Relaxed point defects in ScY3O6 (Ia-3)

Each is one defect in a periodic cell, named by the atoms that it adds and removes. Nearby atoms may have rearranged, and its site needn't be the most stable one. Unless it was free, the lattice is the bulk crystal's, which may come from another functional.

Y in place of one O atom (O47Sc8Y25, charge -1), loosely relaxed in r2SCAN:
80
Lattice="0 0 -10.4211 0 10.4211 0 10.4211 0 0" pbc="T T T"
Y 7.767 2.22 -10.387
Sc 0.011 5.31 -10.403
Y 7.784 7.485 -10.418
Sc 10.403 10.374 -10.401
Y 2.611 3.007 -10.348
O 3.9 1.338 -9.631
O 6.603 3.892 -9.474
O 1.435 6.594 -9.437
O 8.991 9.083 -9.429
O 9.438 1.38 -9.069
O 0.852 3.939 -9.129
O 3.888 4.434 -9.12
O 6.18 6.635 -9.102
O 4.249 9.043 -9.102
O 6.553 0.948 -9.002
O 9.076 6.212 -8.969
O 1.331 9.494 -8.941
Y 5.12 2.66 -8.256
Y 0.01 7.816 -8.199
Y 2.975 0.108 -7.856
Y 7.462 5.188 -7.857
Y 2.28 5.152 -7.782
Y 8.142 10.398 -7.78
Y 0.143 2.557 -7.728
Y 5.18 7.813 -7.493
O 4.556 1.248 -6.635
O 6.098 3.817 -6.586
O 9.124 4.128 -6.582
O 3.875 6.177 -6.612
O 9.359 8.867 -6.565
O 6.542 9.361 -6.641
O 0.974 6.666 -6.534
O 1.33 0.981 -6.278
O 6.631 6.495 -6.22
O 3.754 9.078 -6.21
O 9.016 1.268 -6.114
O 1.399 3.926 -6.007
Y 3.027 2.382 -5.466
Y 7.601 2.949 -5.277
Sc 10.407 5.395 -5.251
Sc 5.224 5.268 -5.206
Y 2.64 7.469 -5.195
Y 7.756 8.083 -5.198
Sc 10.385 10.052 -5.193
Sc 5.218 10.339 -5.222
Y 0.123 2.444 -4.928
O 6.598 1.301 -4.264
O 3.945 3.924 -4.304
O 8.986 6.478 -4.219
O 1.45 9.078 -4.165
O 3.915 0.906 -3.891
O 4.247 6.631 -3.887
O 6.196 8.97 -3.88
O 9.384 3.747 -3.767
O 6.554 4.228 -3.798
O 1.32 6.192 -3.805
O 9.06 9.233 -3.77
Y 5.185 2.559 -2.94
Y 0.026 7.777 -2.88
Y 7.547 0.018 -2.652
Y 2.922 5.108 -2.65
Y 2.24 0.132 -2.624
Y 8.145 5.189 -2.555
Y 5.185 7.85 -2.252
Y 0.001 2.611 -1.924
O 6.217 1.414 -1.362
O 6.526 6.22 -1.448
O 3.868 9.507 -1.442
O 9.056 0.901 -1.275
O 4.276 3.803 -1.346
O 1.322 4.373 -1.301
O 9.411 6.657 -1.307
O 0.967 9.023 -1.3
O 3.756 6.566 -1.016
O 6.648 9.1 -1.004
O 8.952 3.921 -0.872
O 1.387 1.33 -0.809
Sc 5.182 5.251 -0.06
Sc 5.241 0.009 -0.026
Y 2.622 8.214 -0.006

Y in place of one O atom (O47Sc8Y25, charge -3), loosely relaxed in r2SCAN:
80
Lattice="0 0 -10.4211 0 10.4211 0 10.4211 0 0" pbc="T T T"
Sc 10.42 5.304 -10.386
Y 7.764 7.479 -10.418
Sc 10.409 10.342 -10.382
Y 7.817 2.222 -10.265
Y 2.608 2.995 -10.297
O 6.491 3.906 -9.658
O 3.91 1.326 -9.634
O 1.417 6.589 -9.432
O 8.984 9.056 -9.433
O 6.554 0.763 -9.119
O 9.598 1.266 -9.06
O 0.825 3.944 -9.096
O 3.861 4.457 -9.131
O 6.159 6.625 -9.124
O 4.238 9.029 -9.113
O 9.05 6.196 -8.97
O 1.345 9.447 -8.927
Y 5.222 2.608 -8.267
Y 10.404 7.807 -8.192
Y 2.972 0.116 -7.866
Y 7.441 5.084 -7.919
Y 2.289 5.135 -7.764
Y 8.135 0.075 -7.74
Y 10.343 2.676 -7.679
Y 5.2 7.816 -7.504
O 4.587 1.225 -6.651
O 5.927 3.912 -6.588
O 3.863 6.221 -6.628
O 9.369 8.896 -6.557
O 6.558 9.372 -6.635
O 9.101 4.327 -6.458
O 0.964 6.674 -6.519
O 1.386 0.987 -6.237
O 6.647 6.512 -6.234
O 3.765 9.084 -6.211
O 9.117 1.267 -5.983
O 1.383 3.94 -5.995
Y 3.072 2.408 -5.519
Y 7.58 2.926 -5.43
Sc 5.244 5.288 -5.216
Sc 10.386 5.406 -5.228
Y 2.637 7.477 -5.198
Y 7.77 8.086 -5.207
Sc 10.408 10.07 -5.187
Sc 5.236 10.342 -5.225
Y 0.208 2.443 -4.848
O 6.626 1.31 -4.275
O 3.951 3.941 -4.305
O 8.978 6.495 -4.174
O 1.46 9.076 -4.161
O 3.939 0.921 -3.904
O 4.219 6.646 -3.892
O 6.204 8.971 -3.891
O 6.572 4.231 -3.845
O 1.318 6.217 -3.779
O 9.064 9.244 -3.764
O 9.414 3.728 -3.73
Y 5.215 2.581 -2.955
Y 0.022 7.785 -2.866
Y 2.892 5.079 -2.662
Y 7.553 0.04 -2.639
Y 2.247 0.151 -2.638
Y 8.141 5.157 -2.558
Y 5.174 7.837 -2.275
Y 0.011 2.597 -1.878
O 6.515 6.218 -1.479
O 3.859 9.482 -1.474
O 6.225 1.43 -1.376
O 4.234 3.785 -1.366
O 1.32 4.371 -1.26
O 9.401 6.65 -1.3
O 0.988 9.004 -1.305
O 9.053 0.891 -1.244
O 3.721 6.568 -1.056
O 6.651 9.083 -1.05
O 1.409 1.309 -0.798
O 8.957 3.913 -0.846
Sc 5.248 0.007 -0.072
Sc 5.149 5.232 -0.081
Y 2.622 8.194 -0.01

Y in place of one O atom (O47Sc8Y25, charge +2, atomic moments summing to 0.7 μB), relaxed in r2SCAN:
80
Lattice="0 0 -10.4211 0 10.4211 0 10.4211 0 0" pbc="T T T"
Sc 0.014 5.289 -10.405
Y 7.792 7.451 -10.414
O 3.795 1.337 -9.461
O 6.627 3.875 -9.463
O 8.986 9.082 -9.456
O 1.432 6.575 -9.444
O 9.413 1.378 -9.122
O 1.012 3.841 -9.118
O 6.176 6.611 -9.086
O 4.239 9.016 -9.09
O 6.542 0.936 -9.011
O 3.887 4.267 -9.013
O 9.095 6.173 -8.965
O 1.319 9.489 -8.976
Y 5.222 2.605 -8.249
Y 10.416 7.831 -8.235
Y 2.975 0.007 -7.825
Y 10.416 2.608 -7.752
Y 7.45 5.202 -7.834
Y 2.295 5.254 -7.835
Y 8.147 10.391 -7.807
Y 5.212 7.816 -7.476
O 4.421 1.334 -6.605
O 6.082 3.826 -6.579
O 3.882 6.206 -6.616
O 1.001 6.719 -6.566
O 9.383 8.896 -6.58
O 6.55 9.415 -6.615
O 1.354 1.128 -6.521
O 9.14 4.137 -6.545
O 1.461 3.92 -6.151
O 6.635 6.516 -6.198
O 3.792 9.1 -6.189
O 9.042 1.315 -6.126
Y 2.993 2.308 -5.329
Y 7.565 2.948 -5.258
Sc 0.019 5.498 -5.333
Sc 10.385 10.104 -5.266
Sc 5.212 5.274 -5.199
Y 2.666 7.493 -5.187
Y 7.763 8.113 -5.193
Sc 5.243 10.348 -5.202
Y 0.129 2.582 -4.974
O 3.895 3.923 -4.264
O 6.598 1.297 -4.244
O 9.003 6.471 -4.238
O 1.437 9.117 -4.213
O 4.241 6.64 -3.87
O 6.182 8.972 -3.871
O 3.908 0.949 -3.833
O 6.53 4.257 -3.801
O 1.315 6.19 -3.842
O 9.091 9.356 -3.811
O 9.245 3.519 -3.659
Y 5.218 2.598 -2.922
Y 0.011 7.794 -2.914
Y 2.26 0.056 -2.594
Y 2.942 5.176 -2.631
Y 8.154 5.173 -2.55
Y 7.477 10.406 -2.614
Y 5.198 7.814 -2.226
Y 10.412 2.626 -1.887
O 9.073 0.91 -1.359
O 6.532 6.168 -1.413
O 3.872 9.484 -1.426
O 6.166 1.392 -1.338
O 4.265 3.81 -1.337
O 1.329 4.337 -1.334
O 9.44 6.635 -1.315
O 0.968 9.008 -1.326
O 3.777 6.542 -0.97
O 6.621 9.084 -0.964
O 1.424 1.309 -0.868
O 8.984 3.922 -0.817
Y 7.75 2.207 -0.003
Y 2.669 2.997 -0.011
Sc 5.203 5.237 -0.014
Y 2.617 8.198 -0.009
Sc 5.208 10.401 -0.009
Sc 10.403 10.354 -0.009

Y in place of one O atom (O47Sc8Y25, charge +4, atomic moments summing to 0.6 μB), loosely relaxed in r2SCAN:
80
Lattice="0 0 -10.4211 0 10.4211 0 10.4211 0 0" pbc="T T T"
Sc 5.215 5.24 -10.417
Y 7.792 7.443 -10.404
Y 2.628 8.193 -10.408
O 3.78 1.329 -9.46
O 6.641 3.875 -9.461
O 8.995 9.08 -9.459
O 1.445 6.567 -9.44
O 9.393 1.372 -9.134
O 1.036 3.838 -9.133
O 6.189 6.605 -9.071
O 4.238 9.013 -9.08
O 6.543 0.928 -9.02
O 3.882 4.264 -8.997
O 9.111 6.143 -8.97
O 1.308 9.511 -8.969
Y 5.229 2.607 -8.276
Y 0 7.806 -8.253
Y 10.403 2.63 -7.826
Y 7.453 5.194 -7.826
Y 2.294 5.264 -7.833
Y 2.987 10.408 -7.829
Y 8.123 10.367 -7.843
Y 5.21 7.803 -7.473
O 4.439 1.337 -6.627
O 6.047 3.82 -6.567
O 9.135 4.031 -6.558
O 3.871 6.201 -6.6
O 9.38 8.858 -6.584
O 6.547 9.418 -6.606
O 0.986 6.715 -6.544
O 1.358 1.093 -6.403
O 6.629 6.505 -6.183
O 3.797 9.103 -6.179
O 9.066 1.253 -6.057
O 1.408 3.908 -6.081
Y 3.069 2.343 -5.398
Y 7.516 2.95 -5.256
Sc 0.034 5.523 -5.265
Sc 10.368 10.003 -5.349
Sc 5.201 5.291 -5.188
Y 2.672 7.502 -5.179
Y 7.732 8.105 -5.178
Sc 5.247 10.331 -5.213
Y 0.106 2.512 -5.079
O 6.562 1.301 -4.237
O 3.852 3.944 -4.227
O 9.001 6.498 -4.224
O 1.418 9.147 -4.218
O 4.25 6.662 -3.864
O 6.169 8.985 -3.867
O 3.811 1.035 -3.839
O 6.545 4.243 -3.79
O 1.313 6.218 -3.82
O 9.105 9.408 -3.846
O 9.38 3.595 -3.714
Y 5.205 2.616 -2.903
Y 10.419 7.817 -2.898
Y 2.303 0.007 -2.554
Y 2.971 5.243 -2.59
Y 8.154 5.189 -2.551
Y 7.451 10.407 -2.608
Y 5.219 7.81 -2.212
Y 10.38 2.668 -1.894
O 9.081 0.935 -1.402
O 1.338 4.315 -1.378
O 6.544 6.165 -1.405
O 3.875 9.474 -1.426
O 6.145 1.383 -1.338
O 4.266 3.831 -1.329
O 9.45 6.634 -1.31
O 0.979 9.009 -1.315
O 1.436 1.329 -0.962
O 6.628 9.086 -0.954
O 3.799 6.558 -0.945
O 8.992 3.916 -0.822
Y 7.727 2.206 -0.021
Y 2.687 2.994 -0.025
Sc 0.021 5.307 -0.002
Sc 10.403 10.347 -0.024
Sc 5.215 10.396 0

Sc in place of one O atom (O47Sc9Y24, charge +1, atomic moments summing to 1.2 μB), loosely relaxed in r2SCAN:
80
Lattice="0 0 -10.4211 0 10.4211 0 10.4211 0 0" pbc="T T T"
Y 7.781 2.207 -10.405
Y 2.648 2.99 -10.391
Sc 0.025 5.274 -10.41
Y 7.806 7.451 -10.415
Y 2.634 8.189 -10.406
Sc 0 10.36 -10.417
Sc 5.235 10.408 -10.417
O 3.852 1.319 -9.528
O 6.628 3.872 -9.469
O 1.455 6.558 -9.421
O 9.006 9.073 -9.434
O 9.442 1.369 -9.09
O 0.941 3.878 -9.128
O 3.897 4.342 -9.072
O 6.182 6.62 -9.097
O 4.247 9.026 -9.073
O 6.563 0.943 -8.989
O 9.099 6.176 -8.981
O 1.332 9.486 -8.947
Y 5.177 2.625 -8.235
Y 0.015 7.797 -8.198
Y 2.985 0.043 -7.818
Y 2.283 5.17 -7.788
Y 7.462 5.187 -7.845
Y 8.165 10.386 -7.789
Y 0.061 2.59 -7.712
Y 5.204 7.802 -7.47
O 4.483 1.276 -6.596
O 6.102 3.812 -6.573
O 9.115 4.117 -6.629
O 3.879 6.166 -6.605
O 9.401 8.893 -6.553
O 6.562 9.385 -6.619
O 0.976 6.625 -6.53
O 1.308 1.045 -6.322
O 6.638 6.499 -6.197
O 3.778 9.073 -6.185
O 9.072 1.314 -6.083
O 1.331 3.845 -5.994
Y 2.982 2.341 -5.374
Y 7.626 2.944 -5.28
Sc 5.227 5.257 -5.199
Sc 0.003 5.363 -5.241
Y 2.645 7.456 -5.191
Y 7.775 8.093 -5.187
Sc 10.395 10.096 -5.21
Sc 5.241 10.342 -5.204
Sc 0.132 2.418 -4.994
O 3.913 3.919 -4.256
O 6.629 1.292 -4.246
O 9.002 6.464 -4.219
O 1.451 9.087 -4.181
O 4.253 6.631 -3.875
O 6.199 8.962 -3.866
O 3.917 0.945 -3.841
O 9.456 3.637 -3.848
O 6.579 4.217 -3.796
O 1.326 6.175 -3.805
O 9.087 9.303 -3.772
Y 5.232 2.575 -2.93
Y 0.027 7.775 -2.895
Y 2.284 0.049 -2.599
Y 2.96 5.164 -2.62
Y 8.175 5.166 -2.566
Y 7.501 10.4 -2.613
Y 5.211 7.816 -2.231
Y 0.018 2.607 -1.986
O 6.556 6.172 -1.437
O 3.886 9.477 -1.418
O 9.094 0.914 -1.347
O 6.202 1.392 -1.336
O 4.266 3.786 -1.34
O 1.339 4.31 -1.342
O 9.448 6.623 -1.31
O 0.986 9.002 -1.303
O 3.787 6.545 -0.983
O 6.643 9.08 -0.968
O 1.43 1.315 -0.895
O 8.99 3.891 -0.898
Sc 5.21 5.227 -0.027

Sc in place of one O atom (O47Sc9Y24, charge +3), loosely relaxed in r2SCAN:
80
Lattice="0 0 -10.4211 0 10.4211 0 10.4211 0 0" pbc="T T T"
Sc 5.223 5.222 -10.418
Y 7.808 7.434 -10.409
Y 2.638 8.176 -10.4
Sc 5.223 10.385 -10.412
O 6.643 3.863 -9.463
O 3.796 1.32 -9.449
O 1.452 6.545 -9.425
O 8.998 9.068 -9.432
O 9.406 1.362 -9.114
O 1.042 3.823 -9.115
O 6.187 6.609 -9.082
O 4.245 9.01 -9.066
O 6.557 0.925 -9.001
O 3.891 4.252 -8.997
O 9.115 6.14 -8.985
O 1.32 9.479 -8.963
Y 5.23 2.592 -8.238
Y 0.006 7.793 -8.216
Y 10.397 2.631 -7.778
Y 2.288 5.232 -7.821
Y 7.456 5.19 -7.829
Y 2.981 10.412 -7.814
Y 8.159 10.372 -7.816
Y 5.221 7.802 -7.462
O 4.382 1.344 -6.583
O 6.084 3.813 -6.566
O 9.108 4.081 -6.628
O 3.881 6.177 -6.603
O 6.566 9.416 -6.608
O 1.314 1.122 -6.465
O 0.984 6.649 -6.531
O 9.434 8.921 -6.546
O 6.64 6.506 -6.177
O 3.8 9.087 -6.172
O 9.105 1.336 -6.009
O 1.343 3.842 -6.025
Y 2.95 2.267 -5.279
Y 7.584 2.954 -5.261
Sc 5.216 5.258 -5.194
Sc 0.022 5.431 -5.234
Y 2.671 7.466 -5.181
Y 7.771 8.112 -5.182
Sc 10.417 10.092 -5.243
Sc 5.254 10.344 -5.198
Sc 0.106 2.494 -5.108
O 6.61 1.294 -4.242
O 3.873 3.906 -4.241
O 9.011 6.484 -4.218
O 1.446 9.105 -4.208
O 9.486 3.62 -3.863
O 4.259 6.632 -3.865
O 6.188 8.972 -3.866
O 3.895 0.957 -3.8
O 6.574 4.223 -3.783
O 1.327 6.191 -3.808
O 9.116 9.369 -3.805
Y 5.235 2.592 -2.912
Y 0.019 7.791 -2.893
Y 2.286 0.011 -2.566
Y 2.978 5.199 -2.601
Y 8.178 5.171 -2.562
Y 7.477 10.392 -2.603
Y 5.224 7.801 -2.213
Y 0.017 2.604 -2.004
O 9.099 0.922 -1.387
O 1.345 4.282 -1.373
O 6.563 6.151 -1.416
O 3.882 9.461 -1.41
O 6.172 1.374 -1.331
O 4.278 3.804 -1.328
O 9.468 6.609 -1.308
O 0.989 8.994 -1.305
O 3.802 6.535 -0.954
O 6.638 9.074 -0.952
O 1.438 1.309 -0.925
O 9.011 3.878 -0.9
Y 7.76 2.201 -0.017
Y 2.684 2.978 -0.016
Sc 0.029 5.267 -0.007
Sc 10.42 10.346 -0.014

Sc in place of one O atom (O47Sc9Y24, charge +5), loosely relaxed in r2SCAN:
80
Lattice="0 0 -10.4211 0 10.4211 0 10.4211 0 0" pbc="T T T"
Sc 10.376 5.159 -10.409
Y 7.782 7.407 -10.369
Y 2.599 8.157 -10.404
Sc 10.381 10.349 -10.384
Y 2.598 2.941 -10.335
O 3.809 1.213 -9.527
O 6.642 3.809 -9.503
O 1.342 6.537 -9.548
O 9.015 9.01 -9.475
O 6.604 0.761 -9.144
O 9.445 1.343 -9.083
O 0.871 3.795 -9.076
O 6.137 6.545 -9.071
O 9.06 6.108 -8.974
O 4.194 8.948 -9.025
O 1.303 9.435 -8.973
O 3.778 3.964 -8.642
Y 5.364 2.351 -8.435
Y 10.389 7.77 -8.187
Y 2.104 5.269 -7.966
Y 8.144 10.299 -7.896
Y 7.434 5.124 -7.829
Y 2.92 10.396 -7.77
Y 10.367 2.57 -7.489
Y 5.178 7.724 -7.476
O 4.364 1.357 -6.651
O 9.08 4.18 -6.572
O 6.494 9.363 -6.649
O 6.08 3.696 -6.516
O 3.892 5.93 -6.535
O 0.986 6.573 -6.537
O 9.407 8.918 -6.545
O 1.219 0.967 -6.375
O 8.858 1.254 -6.225
Y 3.84 3.466 -6.25
O 1.596 3.755 -6.213
O 6.646 6.482 -6.183
O 3.697 9.024 -6.097
Y 2.712 7.244 -5.258
Sc 5.271 10.307 -5.326
Sc 10.076 10.39 -5.298
Y 7.741 2.884 -5.238
Sc 0.002 5.177 -5.197
Y 7.813 8.063 -5.207
Sc 5.464 5.417 -4.911
Sc 1.655 2.146 -4.768
O 6.472 1.282 -4.275
O 3.916 4.083 -4.224
O 8.99 6.345 -4.202
O 10.155 3.458 -4.082
O 6.159 8.95 -3.921
O 3.322 1.456 -3.78
O 4.306 6.666 -3.823
O 9.08 9.285 -3.81
O 0.641 0.849 -3.684
O 6.659 4.15 -3.742
O 1.373 6.369 -3.733
Y 5.107 2.575 -2.944
Y 10.316 7.717 -2.818
Y 7.417 10.36 -2.626
Y 2.932 5.23 -2.496
Y 8.155 5.151 -2.496
Y 2.3 0.097 -2.362
Y 5.225 7.805 -2.198
Y 10.402 2.509 -2.1
O 9.058 0.853 -1.4
O 6.119 1.344 -1.377
O 1.322 4.21 -1.364
O 6.532 6.095 -1.403
O 1.01 8.976 -1.403
O 3.905 9.41 -1.425
O 9.394 6.576 -1.282
O 4.225 3.779 -1.242
O 8.991 3.791 -1.008
O 6.649 9.027 -0.985
O 3.822 6.509 -0.89
O 1.397 1.312 -0.838
Y 7.818 2.137 -0.07
Sc 5.263 5.187 -0.037
Sc 5.216 10.306 -0.034

Sc in place of one O atom (O47Sc9Y24, charge -1), relaxed in r2SCAN:
80
Lattice="0 0 -10.4211 0 10.4211 0 10.4211 0 0" pbc="T T T"
Y 7.782 2.223 -10.394
Sc 0.013 5.295 -10.415
Sc 10.406 10.38 -10.404
Y 2.597 3.003 -10.348
O 3.896 1.339 -9.624
O 6.605 3.893 -9.487
O 1.437 6.585 -9.438
O 8.99 9.087 -9.426
O 9.446 1.383 -9.067
O 0.843 3.934 -9.127
O 3.883 4.432 -9.123
O 6.171 6.646 -9.118
O 4.245 9.054 -9.098
O 6.56 0.953 -9
O 9.072 6.215 -8.989
O 1.329 9.493 -8.937
Y 5.118 2.664 -8.249
Y 0.008 7.809 -8.193
Y 2.971 0.114 -7.851
Y 7.455 5.195 -7.866
Y 2.269 5.136 -7.778
Y 8.158 10.411 -7.778
Y 0.126 2.568 -7.687
Y 5.178 7.818 -7.493
O 4.532 1.258 -6.627
O 6.107 3.82 -6.589
O 9.1 4.165 -6.636
O 3.868 6.172 -6.618
O 9.374 8.898 -6.558
O 6.549 9.374 -6.644
O 0.966 6.635 -6.537
O 1.296 1.018 -6.234
O 6.624 6.507 -6.224
O 3.752 9.079 -6.209
O 9.068 1.332 -6.097
O 1.315 3.866 -5.969
Y 2.983 2.376 -5.432
Y 7.645 2.953 -5.288
Sc 5.225 5.263 -5.218
Sc 10.398 5.341 -5.246
Y 2.625 7.465 -5.203
Y 7.765 8.089 -5.202
Sc 10.377 10.11 -5.168
Sc 5.221 10.351 -5.226
Sc 0.142 2.409 -4.929
O 6.609 1.304 -4.277
O 3.938 3.928 -4.301
O 8.984 6.472 -4.224
O 1.445 9.087 -4.169
O 3.919 0.918 -3.878
O 9.449 3.71 -3.877
O 4.243 6.634 -3.894
O 6.197 8.972 -3.886
O 6.572 4.223 -3.805
O 1.318 6.188 -3.808
O 9.058 9.243 -3.764
Y 5.202 2.568 -2.949
Y 0.026 7.776 -2.891
Y 7.539 0.018 -2.653
Y 2.925 5.117 -2.651
Y 2.252 0.116 -2.624
Y 8.161 5.179 -2.578
Y 5.192 7.844 -2.259
Y 0.011 2.592 -2.003
O 6.541 6.207 -1.466
O 6.222 1.419 -1.363
O 4.267 3.797 -1.353
O 3.871 9.501 -1.443
O 9.067 0.9 -1.291
O 1.322 4.353 -1.318
O 9.418 6.646 -1.318
O 0.97 9.017 -1.3
O 3.762 6.566 -1.02
O 6.646 9.101 -1.006
O 8.964 3.899 -0.927
O 1.393 1.329 -0.849
Sc 5.183 5.244 -0.066
Sc 5.244 0.012 -0.022
Y 7.79 7.483 -0.01
Y 2.623 8.21 -0.001

Sc in place of one O atom (O47Sc9Y24, charge -3), loosely relaxed in r2SCAN:
80
Lattice="0 0 -10.4211 0 10.4211 0 10.4211 0 0" pbc="T T T"
Sc 0.002 5.293 -10.398
Sc 10.41 10.346 -10.386
Y 7.832 2.221 -10.281
Y 2.597 2.99 -10.295
O 6.5 3.901 -9.662
O 3.909 1.328 -9.626
O 1.418 6.582 -9.433
O 8.988 9.059 -9.437
O 6.563 0.766 -9.124
O 9.608 1.273 -9.061
O 0.815 3.944 -9.094
O 3.858 4.452 -9.128
O 6.151 6.636 -9.138
O 4.233 9.041 -9.111
O 9.047 6.199 -8.995
O 1.344 9.445 -8.924
Y 5.23 2.606 -8.255
Y 10.401 7.801 -8.184
Y 2.965 0.123 -7.863
Y 7.433 5.099 -7.926
Y 2.274 5.119 -7.756
Y 8.145 0.096 -7.735
Y 10.359 2.671 -7.644
Y 5.196 7.824 -7.505
O 4.554 1.237 -6.642
O 5.94 3.921 -6.591
O 3.854 6.216 -6.634
O 9.381 8.927 -6.551
O 6.562 9.387 -6.637
O 9.07 4.381 -6.515
O 0.958 6.64 -6.521
O 1.351 1.014 -6.197
O 6.637 6.528 -6.24
O 3.761 9.086 -6.21
O 9.172 1.343 -5.953
O 1.29 3.865 -5.967
Y 3.021 2.399 -5.477
Y 7.624 2.945 -5.428
Sc 5.24 5.286 -5.228
Sc 10.376 5.339 -5.218
Y 2.622 7.473 -5.206
Y 7.779 8.09 -5.213
Sc 10.404 10.117 -5.162
Sc 5.241 10.356 -5.231
Sc 0.216 2.392 -4.849
O 6.636 1.316 -4.286
O 3.943 3.946 -4.305
O 8.976 6.487 -4.178
O 1.457 9.083 -4.164
O 3.944 0.932 -3.891
O 4.214 6.651 -3.899
O 6.206 8.973 -3.898
O 9.473 3.686 -3.845
O 6.581 4.232 -3.846
O 1.318 6.214 -3.781
O 9.063 9.252 -3.758
Y 5.229 2.59 -2.962
Y 0.022 7.78 -2.877
Y 2.896 5.089 -2.662
Y 7.546 0.039 -2.643
Y 2.257 0.138 -2.641
Y 8.155 5.146 -2.58
Y 5.181 7.832 -2.282
Y 0.027 2.583 -1.957
O 6.531 6.205 -1.496
O 3.862 9.477 -1.476
O 6.232 1.435 -1.379
O 4.229 3.778 -1.37
O 9.067 0.893 -1.265
O 1.321 4.354 -1.277
O 9.408 6.638 -1.313
O 0.991 8.999 -1.307
O 3.73 6.566 -1.056
O 6.649 9.084 -1.054
O 8.969 3.891 -0.903
O 1.417 1.311 -0.836
Sc 5.249 0.01 -0.069
Sc 5.149 5.226 -0.083
Y 7.772 7.479 -0.01
Y 2.622 8.191 -0.007

Sc in place of one O atom (O47Sc9Y24, charge +2, atomic moments summing to 0.7 μB), relaxed in r2SCAN:
80
Lattice="0 0 -10.4211 0 10.4211 0 10.4211 0 0" pbc="T T T"
Sc 0.029 5.258 -10.412
Y 7.808 7.435 -10.41
Y 2.628 8.178 -10.409
Sc 5.224 10.389 -10.414
O 3.8 1.321 -9.45
O 6.643 3.863 -9.461
O 1.447 6.546 -9.424
O 9.002 9.066 -9.445
O 9.425 1.363 -9.116
O 1.023 3.818 -9.105
O 6.184 6.605 -9.083
O 4.244 9.009 -9.071
O 6.557 0.928 -9.004
O 3.892 4.252 -8.997
O 9.109 6.151 -8.977
O 1.325 9.474 -8.963
Y 5.231 2.591 -8.233
Y 0.004 7.803 -8.208
Y 2.28 5.22 -7.808
Y 7.462 5.191 -7.83
Y 2.976 10.42 -7.806
Y 8.166 10.379 -7.804
Y 10.412 2.601 -7.727
Y 5.216 7.803 -7.463
O 4.393 1.336 -6.589
O 6.106 3.81 -6.568
O 9.13 4.119 -6.593
O 3.882 6.18 -6.605
O 9.405 8.908 -6.564
O 6.558 9.414 -6.612
O 1.329 1.115 -6.478
O 0.983 6.651 -6.534
O 6.642 6.508 -6.188
O 3.796 9.085 -6.176
O 9.075 1.331 -6.102
O 1.384 3.85 -6.079
Y 2.948 2.298 -5.284
Y 7.615 2.942 -5.264
Sc 0.018 5.406 -5.259
Sc 5.226 5.256 -5.196
Y 2.657 7.47 -5.181
Y 7.779 8.11 -5.189
Sc 10.392 10.139 -5.238
Sc 5.247 10.349 -5.199
Sc 0.118 2.511 -5.025
O 6.618 1.291 -4.246
O 3.905 3.913 -4.249
O 9.011 6.472 -4.228
O 1.444 9.111 -4.205
O 4.254 6.629 -3.868
O 6.187 8.967 -3.868
O 3.912 0.949 -3.808
O 9.434 3.613 -3.822
O 6.577 4.227 -3.79
O 1.329 6.186 -3.812
O 9.095 9.347 -3.795
Y 5.242 2.589 -2.92
Y 0.021 7.79 -2.909
Y 2.285 0.02 -2.58
Y 2.963 5.176 -2.616
Y 8.181 5.168 -2.561
Y 7.484 10.393 -2.609
Y 5.215 7.8 -2.221
Y 0.024 2.605 -1.989
O 9.095 0.911 -1.373
O 6.557 6.151 -1.416
O 3.886 9.461 -1.41
O 6.181 1.38 -1.33
O 4.277 3.795 -1.328
O 1.345 4.302 -1.342
O 9.463 6.614 -1.309
O 0.983 8.993 -1.311
O 3.796 6.53 -0.959
O 6.635 9.071 -0.956
O 1.438 1.305 -0.907
O 9.005 3.884 -0.889
Y 7.777 2.2 -0.008
Y 2.674 2.979 -0.006
Sc 5.217 5.22 -0.002
Sc 10.416 10.35 -0.007

Sc in place of one O atom (O47Sc9Y24, charge +4, atomic moments summing to 0.5 μB), relaxed in r2SCAN:
80
Lattice="0 0 -10.4211 0 10.4211 0 10.4211 0 0" pbc="T T T"
Y 2.577 2.912 -10.363
Y 7.777 7.394 -10.38
Y 2.586 8.144 -10.411
Sc 10.39 10.367 -10.399
O 3.822 1.23 -9.501
O 6.619 3.782 -9.458
O 1.308 6.55 -9.546
O 8.983 9.033 -9.457
O 6.589 0.792 -9.097
O 9.46 1.352 -9.065
O 0.871 3.785 -9.074
O 4.22 8.929 -9.059
O 9.052 6.117 -8.974
O 6.136 6.535 -9.047
O 1.304 9.42 -8.995
O 3.789 4.067 -8.737
Y 5.339 2.35 -8.371
Y 10.356 7.805 -8.181
Y 2.016 5.3 -8.001
Y 7.438 5.13 -7.814
Y 8.158 10.342 -7.84
Y 2.936 10.358 -7.83
Y 10.414 2.538 -7.434
Y 5.188 7.774 -7.443
O 4.046 1.547 -6.556
O 9.108 4.175 -6.589
O 3.851 6.025 -6.55
O 6.484 9.429 -6.609
O 1.265 0.788 -6.517
O 6.084 3.731 -6.507
O 0.928 6.543 -6.531
O 9.411 8.958 -6.527
Y 3.851 3.785 -6.385
O 8.939 1.28 -6.17
O 1.63 3.593 -6.17
O 6.65 6.512 -6.134
O 3.723 9.032 -6.143
Y 7.791 2.908 -5.176
Y 2.609 7.33 -5.221
Y 7.812 8.151 -5.191
Sc 5.192 10.323 -5.152
Sc 10.202 10.407 -5.245
Sc 2.318 1.789 -5.115
Sc 10.339 5.183 -5.133
Sc 5.492 5.446 -4.869
O 6.553 1.273 -4.248
O 3.826 3.875 -4.242
O 8.972 6.455 -4.226
O 9.466 3.722 -3.866
O 6.138 8.952 -3.874
O 3.741 0.918 -3.848
O 0.889 1.197 -3.844
O 1.314 6.182 -3.771
O 4.246 6.62 -3.815
O 9.125 9.365 -3.774
O 6.559 4.183 -3.714
Y 5.142 2.517 -2.947
Y 10.359 7.716 -2.865
Y 7.444 10.367 -2.591
Y 8.185 5.124 -2.537
Y 2.931 5.157 -2.533
Y 2.253 10.404 -2.451
Y 0 2.546 -2.219
Y 5.196 7.781 -2.173
O 9.097 0.899 -1.424
O 1.31 4.192 -1.385
O 6.507 6.083 -1.382
O 3.878 9.403 -1.393
O 6.158 1.344 -1.346
O 4.21 3.729 -1.265
O 9.4 6.568 -1.302
O 0.958 8.962 -1.35
O 9.007 3.803 -0.959
O 6.632 9.021 -0.974
O 1.408 1.293 -0.911
O 3.782 6.472 -0.9
Y 7.851 2.155 -0.04
Sc 10.339 5.145 -0.014
Sc 5.231 5.169 -0.011
Sc 5.216 10.312 -0.035
